Relaxed structures: HfPdSb

In HfPdSb, one Sb atom in 8 was replaced by Cd or Bi. All runs used one cell of 24 atoms, in which the atoms and the lattice relaxed.

HfPdSb (Pnma), relaxed in r2SCAN:
{"group": "Pnma", "cell": {"a": 6.641, "b": 4.391, "c": 7.954}, "sites": [["Hf", "4c", 0.0167, 0.25, 0.2078], ["Pd", "4c", 0.1664, 0.25, 0.5755], ["Sb", "4c", 0.2421, 0.75, 0.4002]]}

HfPdSb (Pnma), relaxed in PBEsol:
{"group": "Pnma", "cell": {"a": 6.572, "b": 4.363, "c": 7.91}, "sites": [["Hf", "4c", 0.0158, 0.25, 0.2068], ["Pd", "4c", 0.1713, 0.25, 0.5756], ["Sb", "4c", 0.2394, 0.75, 0.3999]]}

HfPdSb (Pnma), relaxed in HSE06:
{"group": "Pnma", "cell": {"a": 6.672, "b": 4.373, "c": 7.921}, "sites": [["Hf", "4c", 0.0165, 0.25, 0.2064], ["Pd", "4c", 0.1655, 0.25, 0.5746], ["Sb", "4c", 0.2408, 0.75, 0.3991]]}

Cd substituting for Sb in HfPdSb (Pnma), 1 in 8, relaxed in r2SCAN:
24
Lattice="-6.6213 4.4352 0.058 6.6213 4.4352 -0.058 0.0705 -4.4352 -7.9015" pbc="T T T"
Pd 4.37 1.109 -7.38
Pd -2.277 1.109 -7.319
Sb -4.976 1.109 -7.101
Sb 1.681 1.109 -7.148
Hf -0.068 -1.089 -6.148
Hf -0.068 3.306 -6.148
Hf 3.272 3.376 -5.659
Hf -3.349 3.277 -5.601
Sb 4.985 1.109 -4.78
Cd -1.574 1.109 -4.708
Pd 1.21 1.109 -4.562
Pd 1.071 5.544 -4.546
Pd -1.047 -1.132 -3.341
Pd -1.047 3.35 -3.341
Sb 1.668 3.329 -3.194
Sb -4.954 3.324 -3.136
Hf 3.454 1.109 -2.288
Hf -3.133 1.109 -2.244
Hf 0.088 1.109 -1.799
Hf 0.119 5.544 -1.714
Sb 5.01 3.319 -0.798
Sb -1.611 3.334 -0.74
Pd 2.321 3.325 -0.589
Pd -4.3 3.327 -0.531

Cd substituting for Sb in HfPdSb (Pnma), 1 in 8, relaxed in PBEsol:
24
Lattice="-6.5347 4.4052 0.0429 6.5347 4.4052 -0.0429 0.0519 -4.4052 -7.8692" pbc="T T T"
Pd -2.219 1.101 -7.292
Pd 4.359 1.101 -7.344
Sb -4.912 1.101 -7.067
Sb 1.673 1.101 -7.104
Hf -0.087 -1.075 -6.143
Hf -0.087 3.278 -6.143
Hf -3.316 3.257 -5.581
Hf 3.218 3.35 -5.623
Sb 4.923 1.101 -4.76
Cd -1.549 1.101 -4.692
Pd 1.217 1.101 -4.534
Pd 1.082 5.506 -4.514
Pd -1.072 -1.129 -3.338
Pd -1.072 3.332 -3.338
Sb 1.624 3.305 -3.171
Sb -4.91 3.303 -3.128
Hf 3.4 1.101 -2.282
Hf -3.103 1.101 -2.248
Hf 0.086 1.101 -1.772
Hf 0.123 5.506 -1.682
Sb -1.613 3.314 -0.756
Sb 4.922 3.294 -0.799
Pd 2.235 3.298 -0.581
Pd -4.3 3.31 -0.538

Cd substituting for Sb in HfPdSb (Pnma), 1 in 8, relaxed in HSE06:
24
Lattice="-6.6411 4.4209 0.0367 6.6411 4.4209 -0.0367 0.0454 -4.4209 -7.883" pbc="T T T"
Pd -2.281 1.105 -7.325
Pd 4.385 1.105 -7.346
Sb -4.982 1.105 -7.082
Sb 1.684 1.105 -7.111
Hf -0.088 -1.092 -6.161
Hf -0.088 3.302 -6.161
Hf -3.374 3.268 -5.595
Hf 3.267 3.363 -5.631
Sb 4.991 1.105 -4.759
Cd -1.591 1.105 -4.706
Pd 1.199 1.105 -4.535
Pd 1.05 5.526 -4.516
Pd -1.052 -1.14 -3.344
Pd -1.052 3.35 -3.344
Sb 1.651 3.317 -3.178
Sb -4.99 3.315 -3.141
Hf -3.158 1.105 -2.252
Hf 3.448 1.105 -2.278
Hf 0.092 1.105 -1.765
Hf 0.115 5.526 -1.683
Sb -1.641 3.321 -0.759
Sb 5 3.311 -0.796
Pd 2.301 3.317 -0.583
Pd -4.34 3.315 -0.546

Bi substituting for Sb in HfPdSb (Pnma), 1 in 8, relaxed in r2SCAN:
24
Lattice="-6.6041 4.4459 -0.002 6.6041 4.4459 0.002 -0.0023 -4.4459 -7.9694" pbc="T T T"
Pd -2.24 1.111 -7.435
Pd 4.395 1.111 -7.368
Sb -4.921 1.111 -7.187
Sb 1.666 1.111 -7.212
Hf -0.093 -1.127 -6.28
Hf -0.093 3.35 -6.28
Hf 3.17 3.29 -5.698
Hf -3.434 3.379 -5.7
Bi -1.652 1.111 -4.755
Sb 4.994 1.111 -4.774
Pd 1.157 1.111 -4.597
Pd 1.132 5.557 -4.577
Pd 5.524 3.278 -3.345
Pd -1.08 3.391 -3.347
Sb -4.985 3.341 -3.212
Sb 1.619 3.327 -3.21
Hf 3.402 1.111 -2.302
Hf -3.232 1.111 -2.231
Hf 0.107 1.111 -1.684
Hf 0.102 5.557 -1.694
Sb -1.679 3.325 -0.767
Sb 4.925 3.343 -0.765
Pd -4.406 3.345 -0.608
Pd 2.199 3.324 -0.606

Bi substituting for Sb in HfPdSb (Pnma), 1 in 8, relaxed in PBEsol:
24
Lattice="-6.5297 4.4154 0.0015 6.5297 4.4154 -0.0015 0.0019 -4.4154 -7.9294" pbc="T T T"
Pd -2.164 1.104 -7.39
Pd 4.39 1.104 -7.33
Sb 1.67 1.104 -7.173
Sb -4.837 1.104 -7.148
Hf -0.083 -1.121 -6.259
Hf -0.083 3.329 -6.259
Hf 3.148 3.266 -5.659
Hf -3.381 3.357 -5.657
Sb 4.967 1.104 -4.753
Bi -1.611 1.104 -4.732
Pd -5.362 1.104 -4.559
Pd 1.181 1.104 -4.578
Pd 5.415 3.26 -3.33
Pd -1.115 3.363 -3.328
Sb -4.951 3.318 -3.191
Sb 1.579 3.305 -3.192
Hf 3.361 1.104 -2.302
Hf -3.199 1.104 -2.23
Hf 0.099 1.104 -1.667
Hf 0.094 5.519 -1.678
Sb -1.682 3.302 -0.764
Sb 4.848 3.321 -0.766
Pd -4.395 3.32 -0.603
Pd 2.134 3.303 -0.605

Bi substituting for Sb in HfPdSb (Pnma), 1 in 8, relaxed in HSE06:
24
Lattice="-6.6418 4.4191 -0.0036 6.6418 4.4191 0.0036 -0.0043 -4.4191 -7.9401" pbc="T T T"
Pd -2.255 1.105 -7.409
Pd 4.422 1.105 -7.345
Sb -4.936 1.105 -7.15
Sb 1.696 1.105 -7.172
Hf -0.095 -1.119 -6.278
Hf -0.095 3.329 -6.278
Hf 3.189 3.274 -5.656
Hf -3.452 3.355 -5.659
Sb 5.032 1.105 -4.766
Bi -1.642 1.105 -4.75
Pd 1.16 1.105 -4.573
Pd 1.128 5.524 -4.554
Pd 5.555 3.258 -3.339
Pd -1.087 3.37 -3.343
Sb -5.031 3.32 -3.189
Sb 1.611 3.309 -3.186
Hf 3.418 1.105 -2.311
Hf -3.247 1.105 -2.247
Hf 0.105 1.105 -1.659
Hf 0.104 5.524 -1.664
Sb -1.706 3.307 -0.777
Sb 4.936 3.322 -0.774
Pd -4.431 3.324 -0.601
Pd 2.21 3.305 -0.598
